Relaxed structures: Fm-3m AgBr(110) on Im-3 IrP3(110)

2 cells of AgBr(110) on 1 of IrP3(110), with [1-12] along [1-1-1]; the film is strained by −1.2% and −1.2% in the plane and +1.9% along its normal. The learned potential PET-MAD placed the film on the substrate, for up to three pairs of terminations. DFT then relaxed up to 6 Å on each side of the interface, with the rest of the substrate held and the rest of the film rigid, and the same atoms of each slab alone.

The interface (22 Ag, 22 Br, 16 Ir and 48 P atoms), relaxed in r2SCAN+rVV10:
108
Lattice="6.9451 0 0 -2.315 6.5479 0 0 0 60.48" pbc="T T F"
Ir 3.526 0.059 7.842
P 2.428 1.898 8.381
P 4.025 3.401 8.455
P 0.107 4.897 8.773
P 4.697 0.246 9.658
P 5.781 2.177 9.65
P -1.263 5.834 10.311
Ir 1.156 1.664 10.368
P 1.376 3.976 10.447
Ir 3.528 4.891 10.408
P 3.256 1.212 11.264
P 4.554 3.036 11.316
P 0.049 4.879 12.005
P 0.033 1.418 12.434
P 3.316 6.042 12.435
Ir 3.473 0 13.245
Ir -1.157 3.274 13.245
P 1.318 0.499 14.034
P 4.599 5.139 14.034
P 4.599 1.659 14.466
P 0.031 3.523 15.254
P 1.318 5.344 15.254
P 3.312 2.569 16.043
P 5.949 0.705 16.118
Ir 1.157 1.637 16.081
Ir 3.473 4.911 16.081
P -1.318 4.478 16.907
P -0.031 6.298 16.907
P 4.661 1.615 17.695
P 0.997 2.775 18.127
P 2.346 4.683 18.127
Ir 3.473 0 18.916
Ir -1.157 3.274 18.916
P 2.284 1.865 19.704
P 3.633 3.773 19.704
P -0.031 4.933 20.136
P 4.661 0.249 20.925
P 5.949 2.07 20.925
P -1.318 5.843 21.713
Ir 1.157 1.637 21.751
P 1.318 3.979 21.789
Ir 3.473 4.911 21.751
P 3.312 1.204 22.577
P 4.599 3.025 22.577
P 0.031 4.889 23.366
P 0.031 1.409 23.798
P 3.312 6.049 23.798
Ir 5.784 3.261 24.591
Ir 1.154 6.542 24.572
P 1.321 0.497 25.408
P 4.599 5.138 25.394
P 4.572 1.668 25.828
P 1.327 5.284 26.497
P 0.033 3.45 26.581
P 3.292 2.601 27.425
Ir 3.422 4.945 27.432
P 5.906 0.758 27.52
Ir 1.158 1.644 27.483
P -1.342 4.47 28.213
P 0.141 6.134 28.204
P 4.628 1.72 29.092
P 1.895 4.944 29.325
P 0.851 2.912 29.487
Ir 5.676 3.423 30.144
Ag 4.484 0.036 31.149
Ag 0.986 1.86 31.632
Br -0.748 5.697 31.599
Br 3.867 3.118 31.991
Br 2.703 6.247 33.771
Ag 2.767 1.211 33.897
Ag 5.096 4.595 33.968
Br 0.466 2.755 34.058
Ag 1.685 4.538 35.89
Ag 6.2 1.147 35.974
Br 3.927 2.879 35.991
Br -0.667 6.086 35.952
Ag 2.786 1.212 38.02
Br 0.471 2.849 38.02
Ag 5.101 4.486 38.02
Br 2.786 6.123 38.02
Ag 6.259 1.212 40.087
Br 3.944 2.849 40.087
Ag 1.629 4.486 40.087
Br -0.686 6.123 40.087
Ag 2.786 1.212 42.154
Br 0.471 2.849 42.154
Ag 5.101 4.486 42.154
Br 2.786 6.123 42.154
Ag 6.259 1.212 44.221
Br 3.944 2.849 44.221
Ag 1.629 4.486 44.221
Br -0.686 6.123 44.221
Ag 2.786 1.212 46.288
Br 0.471 2.849 46.288
Ag 5.101 4.486 46.288
Br 2.786 6.123 46.288
Ag 6.251 1.214 48.29
Ag 1.621 4.488 48.29
Br 3.945 2.854 48.403
Br -0.686 6.128 48.403
Br 0.472 2.845 50.343
Br 2.787 6.119 50.343
Ag 2.8 1.223 50.65
Ag 5.115 4.497 50.65
Ag 6.274 1.196 52.241
Ag 1.644 4.47 52.241
Br 3.965 2.853 52.64
Br -0.666 6.127 52.64

The strained slab of Fm-3m AgBr(110) alone (22 Ag and 22 Br atoms), relaxed in r2SCAN+rVV10:
44
Lattice="6.9451 0 0 -2.315 6.5479 0 0 0 35.84" pbc="T T F"
Br 4.145 2.792 7.19
Br 1.413 0.098 7.276
Ag 6.138 1.306 7.904
Ag -1.198 4.453 8.691
Ag 2.598 0.319 9.623
Ag 3.198 3.222 9.565
Br 2.87 6.058 9.865
Br 0.477 2.885 10.034
Ag 6.25 1.12 11.98
Br -0.69 6.113 12.024
Br 3.995 2.764 12.06
Ag 1.646 4.479 12.082
Ag 2.784 1.164 14.088
Br 0.469 2.801 14.088
Ag 5.099 4.438 14.088
Br 2.785 6.075 14.088
Ag 6.257 1.164 16.155
Br 3.942 2.801 16.155
Ag 1.627 4.438 16.155
Br -0.688 6.075 16.155
Ag 2.784 1.164 18.222
Br 0.469 2.801 18.222
Ag 5.099 4.438 18.222
Br 2.785 6.075 18.222
Ag 6.257 1.164 20.289
Br 3.942 2.801 20.289
Ag 1.627 4.438 20.289
Br -0.688 6.075 20.289
Ag 2.784 1.164 22.356
Br 0.469 2.801 22.356
Ag 5.099 4.438 22.356
Br 2.785 6.075 22.356
Ag 6.25 1.165 24.357
Ag 1.619 4.439 24.357
Br 3.943 2.806 24.471
Br -0.687 6.08 24.471
Br 0.47 2.796 26.411
Br 2.785 6.071 26.411
Ag 2.798 1.174 26.718
Ag 5.113 4.448 26.718
Ag 6.272 1.147 28.309
Ag 1.642 4.421 28.309
Br 3.963 2.805 28.708
Br -0.667 6.079 28.708
